Relaxed structures from a DFT study of Zn(C2H5)(acac) adsorbed on Rh(111)

They can include metastable forms and reference structures, such as a clean host or a free molecule. Learned potentials proposed many of the starting structures, and made any amorphous part.

A slab (C7H12O2Rh100Zn), relaxed in rev-vdW-DF2 with the first 50 atoms held:
122
Lattice="13.4753 0 0 -6.7377 11.67 0 0 0 25" pbc="T T F"
Rh 0 1.556 6
Rh 2.695 1.556 6
Rh 5.39 1.556 6
Rh 8.085 1.556 6
Rh 10.78 1.556 6
Rh -1.347 3.89 6
Rh 1.348 3.89 6
Rh 4.043 3.89 6
Rh 6.738 3.89 6
Rh 9.433 3.89 6
Rh -2.695 6.224 6
Rh 0 6.224 6
Rh 2.695 6.224 6
Rh 5.39 6.224 6
Rh 8.085 6.224 6
Rh -4.043 8.558 6
Rh -1.347 8.558 6
Rh 1.348 8.558 6
Rh 4.043 8.558 6
Rh 6.738 8.558 6
Rh -5.39 10.892 6
Rh -2.695 10.892 6
Rh 0 10.892 6
Rh 2.695 10.892 6
Rh 5.39 10.892 6
Rh 1.348 0.778 8.2
Rh 4.043 0.778 8.2
Rh 6.738 0.778 8.2
Rh 9.433 0.778 8.2
Rh 12.128 0.778 8.2
Rh 0 3.112 8.2
Rh 2.695 3.112 8.2
Rh 5.39 3.112 8.2
Rh 8.085 3.112 8.2
Rh 10.78 3.112 8.2
Rh -1.347 5.446 8.2
Rh 1.348 5.446 8.2
Rh 4.043 5.446 8.2
Rh 6.738 5.446 8.2
Rh 9.433 5.446 8.2
Rh -2.695 7.78 8.2
Rh 0 7.78 8.2
Rh 2.695 7.78 8.2
Rh 5.39 7.78 8.2
Rh 8.085 7.78 8.2
Rh -4.043 10.114 8.2
Rh -1.347 10.114 8.2
Rh 1.348 10.114 8.2
Rh 4.043 10.114 8.2
Rh 6.738 10.114 8.2
Rh 10.785 0.004 10.341
Rh 2.691 0.002 10.354
Rh 8.088 0.002 10.357
Rh -1.328 2.321 10.384
Rh 1.332 2.321 10.386
Rh 4.038 2.334 10.357
Rh 6.743 2.337 10.357
Rh 9.444 2.334 10.364
Rh -2.694 4.667 10.364
Rh -0.001 4.664 10.359
Rh 2.692 4.665 10.36
Rh 5.393 4.673 10.359
Rh 8.089 4.678 10.361
Rh -4.045 7.011 10.363
Rh -1.351 7.003 10.358
Rh 1.347 7.002 10.358
Rh 4.046 7.006 10.355
Rh 6.741 7.012 10.37
Rh -2.708 9.333 10.37
Rh -0.004 9.337 10.361
Rh 2.702 9.337 10.359
Rh 5.413 9.331 10.383
Rh 8.084 9.329 10.369
Rh -6.724 11.665 10.409
Rh -1.351 11.667 10.359
Rh 10.771 1.548 12.53
Rh 2.726 1.58 12.517
Rh 5.408 1.566 12.528
Rh 8.089 1.557 12.53
Rh -1.354 3.903 12.533
Rh 1.359 3.907 12.527
Rh 4.054 3.896 12.529
Rh 6.742 3.884 12.53
Rh 9.431 3.89 12.529
Rh -2.693 6.236 12.528
Rh 0.003 6.232 12.527
Rh 2.693 6.227 12.528
Rh 5.379 6.211 12.527
Rh 8.088 6.2 12.52
Rh -1.343 8.553 12.527
Rh 1.344 8.557 12.53
Rh 4.024 8.552 12.528
Rh -5.319 10.902 12.529
Rh -2.655 10.915 12.521
Rh 0.011 10.894 12.527
Rh 2.689 10.892 12.528
Rh 5.331 10.877 12.503
Rh 6.71 8.523 12.66
Rh -4.05 8.58 12.659
Rh 0 1.6 12.794
C -4.721 9.188 14.643
O -4.872 10.55 14.578
Zn 6.663 11.442 14.572
C 7.492 8.392 14.7
H 1.052 2.759 14.834
C 0.194 2.065 14.918
H -1.312 3.642 14.939
H 7.689 7.324 14.875
C 6.3 8.817 15.411
H -2.687 9.314 15.376
C -1.025 2.746 15.526
H 5.55 6.779 15.475
H 11.566 2.092 15.559
H -3.432 7.697 15.565
C -3.62 8.779 15.604
H 0.611 1.332 15.663
H 4.322 8.061 15.747
O 6.009 10.021 15.735
C 5.363 7.761 15.93
H -0.811 3.093 16.554
H -3.932 9.047 16.631
H 5.5 7.686 17.022

A slab (C7H12O2Rh100Zn), relaxed in rev-vdW-DF2 with the first 50 atoms held:
122
Lattice="13.4753 0 0 -6.7377 11.67 0 0 0 25" pbc="T T F"
Rh 0 1.556 6
Rh 2.695 1.556 6
Rh 5.39 1.556 6
Rh 8.085 1.556 6
Rh 10.78 1.556 6
Rh -1.347 3.89 6
Rh 1.348 3.89 6
Rh 4.043 3.89 6
Rh 6.738 3.89 6
Rh 9.433 3.89 6
Rh -2.695 6.224 6
Rh 0 6.224 6
Rh 2.695 6.224 6
Rh 5.39 6.224 6
Rh 8.085 6.224 6
Rh -4.043 8.558 6
Rh -1.347 8.558 6
Rh 1.348 8.558 6
Rh 4.043 8.558 6
Rh 6.738 8.558 6
Rh -5.39 10.892 6
Rh -2.695 10.892 6
Rh 0 10.892 6
Rh 2.695 10.892 6
Rh 5.39 10.892 6
Rh 1.348 0.778 8.2
Rh 4.043 0.778 8.2
Rh 6.738 0.778 8.2
Rh 9.433 0.778 8.2
Rh 12.128 0.778 8.2
Rh 0 3.112 8.2
Rh 2.695 3.112 8.2
Rh 5.39 3.112 8.2
Rh 8.085 3.112 8.2
Rh 10.78 3.112 8.2
Rh -1.347 5.446 8.2
Rh 1.348 5.446 8.2
Rh 4.043 5.446 8.2
Rh 6.738 5.446 8.2
Rh 9.433 5.446 8.2
Rh -2.695 7.78 8.2
Rh 0 7.78 8.2
Rh 2.695 7.78 8.2
Rh 5.39 7.78 8.2
Rh 8.085 7.78 8.2
Rh -4.043 10.114 8.2
Rh -1.347 10.114 8.2
Rh 1.348 10.114 8.2
Rh 4.043 10.114 8.2
Rh 6.738 10.114 8.2
Rh 4.042 2.333 10.345
Rh -5.39 9.339 10.346
Rh 0 0.018 10.383
Rh 8.081 0.001 10.359
Rh 10.783 0.002 10.357
Rh -1.332 2.325 10.384
Rh 1.336 2.327 10.379
Rh 6.734 2.332 10.358
Rh 9.439 2.333 10.365
Rh -2.692 4.664 10.363
Rh -0.001 4.665 10.357
Rh 2.69 4.663 10.36
Rh 5.388 4.668 10.357
Rh 8.086 4.668 10.356
Rh -4.043 7.007 10.358
Rh -1.351 7.006 10.359
Rh 1.346 7.001 10.357
Rh 4.041 7.003 10.36
Rh 6.737 7.004 10.357
Rh -2.697 9.349 10.382
Rh -0.003 9.338 10.357
Rh 2.695 9.337 10.356
Rh 5.392 9.344 10.36
Rh -4.033 11.665 10.386
Rh -1.361 11.665 10.383
Rh 10.765 1.549 12.531
Rh 2.717 1.592 12.498
Rh 5.395 1.571 12.519
Rh 8.084 1.558 12.53
Rh -1.352 3.908 12.526
Rh 1.348 3.903 12.532
Rh 4.048 3.902 12.526
Rh 6.74 3.892 12.529
Rh 9.426 3.896 12.53
Rh -2.698 6.225 12.53
Rh -0.001 6.231 12.529
Rh 2.696 6.226 12.529
Rh 5.391 6.223 12.528
Rh 8.084 6.22 12.528
Rh -4.054 8.547 12.52
Rh 6.73 8.546 12.526
Rh -1.339 8.551 12.523
Rh 1.352 8.554 12.527
Rh 4.042 8.556 12.529
Rh -5.411 10.857 12.5
Rh 0.009 10.888 12.524
Rh 2.686 10.885 12.526
Rh 5.38 10.882 12.532
Rh -2.693 10.888 12.729
Rh -0.032 1.577 12.805
Zn 1.548 0.666 14.593
H -0.665 3.025 14.849
H 10.935 1.338 14.884
C -0.439 1.943 14.907
C -2.638 10.819 14.992
H -1.706 10.257 15.117
C 4.211 0.541 15.417
H 6.381 0.499 15.38
H -2.767 8.169 15.378
C -3.813 10.07 15.431
H 12.034 0.067 15.462
C 11.862 1.155 15.468
O 3.219 1.315 15.556
H 5.647 2.126 15.624
O -4.962 10.583 15.582
H 0.386 1.947 15.668
H -4.544 8.063 15.664
C 5.557 1.054 15.848
C -3.632 8.642 15.864
H 11.644 1.463 16.508
H 5.629 0.93 16.944
H -3.461 8.64 16.956

A slab (C7H12O2Rh100Zn), relaxed in rev-vdW-DF2 with the first 50 atoms held:
122
Lattice="13.4753 0 0 -6.7377 11.67 0 0 0 25" pbc="T T F"
Rh 0 1.556 6
Rh 2.695 1.556 6
Rh 5.39 1.556 6
Rh 8.085 1.556 6
Rh 10.78 1.556 6
Rh -1.347 3.89 6
Rh 1.348 3.89 6
Rh 4.043 3.89 6
Rh 6.738 3.89 6
Rh 9.433 3.89 6
Rh -2.695 6.224 6
Rh 0 6.224 6
Rh 2.695 6.224 6
Rh 5.39 6.224 6
Rh 8.085 6.224 6
Rh -4.043 8.558 6
Rh -1.347 8.558 6
Rh 1.348 8.558 6
Rh 4.043 8.558 6
Rh 6.738 8.558 6
Rh -5.39 10.892 6
Rh -2.695 10.892 6
Rh 0 10.892 6
Rh 2.695 10.892 6
Rh 5.39 10.892 6
Rh 1.348 0.778 8.2
Rh 4.043 0.778 8.2
Rh 6.738 0.778 8.2
Rh 9.433 0.778 8.2
Rh 12.128 0.778 8.2
Rh 0 3.112 8.2
Rh 2.695 3.112 8.2
Rh 5.39 3.112 8.2
Rh 8.085 3.112 8.2
Rh 10.78 3.112 8.2
Rh -1.347 5.446 8.2
Rh 1.348 5.446 8.2
Rh 4.043 5.446 8.2
Rh 6.738 5.446 8.2
Rh 9.433 5.446 8.2
Rh -2.695 7.78 8.2
Rh 0 7.78 8.2
Rh 2.695 7.78 8.2
Rh 5.39 7.78 8.2
Rh 8.085 7.78 8.2
Rh -4.043 10.114 8.2
Rh -1.347 10.114 8.2
Rh 1.348 10.114 8.2
Rh 4.043 10.114 8.2
Rh 6.738 10.114 8.2
Rh 0.01 0 10.362
Rh 2.688 0.007 10.369
Rh 8.081 -0.001 10.358
Rh 10.785 0.001 10.361
Rh -1.342 2.327 10.364
Rh 1.358 2.328 10.372
Rh 4.028 2.327 10.376
Rh 6.706 2.312 10.4
Rh 9.424 2.327 10.36
Rh -0.002 4.664 10.355
Rh 2.693 4.666 10.352
Rh 5.387 4.663 10.358
Rh 8.08 4.66 10.356
Rh 10.778 4.661 10.354
Rh -4.045 7.008 10.361
Rh -1.35 6.999 10.353
Rh 1.347 7.002 10.355
Rh 4.045 7.003 10.357
Rh 6.743 7.006 10.358
Rh -2.696 9.339 10.353
Rh -0.003 9.337 10.356
Rh 2.697 9.338 10.359
Rh 5.396 9.34 10.36
Rh -5.387 9.355 10.376
Rh -1.369 11.668 10.408
Rh -0.02 1.564 12.52
Rh 8.1 1.552 12.534
Rh 10.781 1.554 12.531
Rh -1.351 3.889 12.529
Rh 1.334 3.913 12.517
Rh 4.054 3.942 12.515
Rh 6.747 3.896 12.531
Rh 9.437 3.884 12.528
Rh -2.692 6.202 12.525
Rh 0.003 6.217 12.527
Rh 2.697 6.237 12.521
Rh 5.403 6.238 12.529
Rh 8.084 6.21 12.528
Rh -4.039 8.509 12.524
Rh -1.327 8.518 12.519
Rh 1.36 8.552 12.524
Rh 4.05 8.559 12.528
Rh 6.737 8.557 12.53
Rh -2.694 10.81 12.531
Rh 0.046 10.872 12.543
Rh 2.711 10.89 12.531
Rh 5.406 10.885 12.53
Rh 5.389 1.567 12.621
Rh 2.678 1.612 12.674
Rh -5.363 10.893 12.672
O -3.242 10.482 14.532
C 2.295 0.903 14.694
O 4.733 1.425 14.697
C 3.428 1.799 14.738
C -4.458 11.101 14.65
Zn -1.258 11.237 14.845
H 3.93 3.896 14.959
H 1.368 1.341 15.08
H -0.649 8.215 15.111
H 2.216 3.512 15.33
C 3.249 3.144 15.402
H 8.013 9.327 15.368
C -5.383 10.394 15.621
H 7.087 10.838 15.618
H 0.913 10.164 15.651
C -0.12 10.133 16.024
C -0.655 8.707 16.104
H 3.529 3.049 16.467
H -1.69 8.666 16.474
H -4.961 10.477 16.64
H -0.033 8.081 16.768
H -0.14 10.64 17.002

A slab (C7H12O2Rh100Zn), relaxed in rev-vdW-DF2 with the first 50 atoms held:
122
Lattice="13.4753 0 0 -6.7377 11.67 0 0 0 25" pbc="T T F"
Rh 0 1.556 6
Rh 2.695 1.556 6
Rh 5.39 1.556 6
Rh 8.085 1.556 6
Rh 10.78 1.556 6
Rh -1.347 3.89 6
Rh 1.348 3.89 6
Rh 4.043 3.89 6
Rh 6.738 3.89 6
Rh 9.433 3.89 6
Rh -2.695 6.224 6
Rh 0 6.224 6
Rh 2.695 6.224 6
Rh 5.39 6.224 6
Rh 8.085 6.224 6
Rh -4.043 8.558 6
Rh -1.347 8.558 6
Rh 1.348 8.558 6
Rh 4.043 8.558 6
Rh 6.738 8.558 6
Rh -5.39 10.892 6
Rh -2.695 10.892 6
Rh 0 10.892 6
Rh 2.695 10.892 6
Rh 5.39 10.892 6
Rh 1.348 0.778 8.2
Rh 4.043 0.778 8.2
Rh 6.738 0.778 8.2
Rh 9.433 0.778 8.2
Rh 12.128 0.778 8.2
Rh 0 3.112 8.2
Rh 2.695 3.112 8.2
Rh 5.39 3.112 8.2
Rh 8.085 3.112 8.2
Rh 10.78 3.112 8.2
Rh -1.347 5.446 8.2
Rh 1.348 5.446 8.2
Rh 4.043 5.446 8.2
Rh 6.738 5.446 8.2
Rh 9.433 5.446 8.2
Rh -2.695 7.78 8.2
Rh 0 7.78 8.2
Rh 2.695 7.78 8.2
Rh 5.39 7.78 8.2
Rh 8.085 7.78 8.2
Rh -4.043 10.114 8.2
Rh -1.347 10.114 8.2
Rh 1.348 10.114 8.2
Rh 4.043 10.114 8.2
Rh 6.738 10.114 8.2
Rh 2.699 4.673 10.34
Rh 2.698 0.003 10.355
Rh 5.394 0.01 10.37
Rh 8.083 0.01 10.364
Rh 10.776 0.002 10.358
Rh 13.474 -0.001 10.358
Rh 1.354 2.335 10.359
Rh 4.065 2.328 10.382
Rh 6.736 2.328 10.37
Rh 9.42 2.331 10.37
Rh 12.124 2.335 10.361
Rh 0.003 4.67 10.357
Rh 5.403 4.664 10.41
Rh 8.081 4.669 10.354
Rh 10.777 4.665 10.358
Rh -1.343 7.005 10.357
Rh 1.358 7.003 10.364
Rh 4.06 6.99 10.385
Rh 6.719 6.988 10.386
Rh 9.427 7.001 10.356
Rh -2.692 9.341 10.357
Rh 0.004 9.347 10.362
Rh 2.695 9.336 10.364
Rh 5.39 9.331 10.36
Rh 8.082 9.332 10.359
Rh 2.675 1.548 12.527
Rh -0.004 1.555 12.53
Rh 10.785 1.552 12.527
Rh -1.337 3.892 12.527
Rh 1.342 3.89 12.527
Rh 3.982 3.874 12.498
Rh 6.808 3.901 12.531
Rh 9.473 3.913 12.52
Rh -2.678 6.234 12.528
Rh 0.004 6.226 12.53
Rh 2.688 6.218 12.531
Rh 8.113 6.247 12.517
Rh -4.03 8.562 12.526
Rh -1.343 8.552 12.53
Rh 1.348 8.559 12.531
Rh 4.036 8.574 12.529
Rh 6.744 8.572 12.529
Rh -5.393 10.892 12.527
Rh -2.707 10.877 12.527
Rh 0.002 10.868 12.52
Rh 2.697 10.904 12.529
Rh 5.391 10.9 12.528
Rh 5.362 1.519 12.66
Rh 8.077 1.584 12.662
Rh 5.385 6.265 12.805
C 7.409 2.19 14.647
O 7.245 3.553 14.591
Zn 5.31 4.415 14.575
C 6.158 1.376 14.696
H 6.371 0.311 14.868
H 4.551 7.462 14.921
H 6.96 8.176 14.937
C 5.352 6.702 14.954
C 4.954 1.782 15.398
H 9.441 2.337 15.381
H 7.497 6.552 15.412
C 6.661 7.266 15.492
H -2.507 11.403 15.451
H 8.715 0.71 15.565
C 8.514 1.79 15.607
H 2.987 0.997 15.74
O 4.643 2.981 15.719
H 4.93 6.003 15.73
C 4.034 0.709 15.914
H 8.199 2.053 16.635
H 6.559 7.554 16.554
H 4.179 0.627 17.005
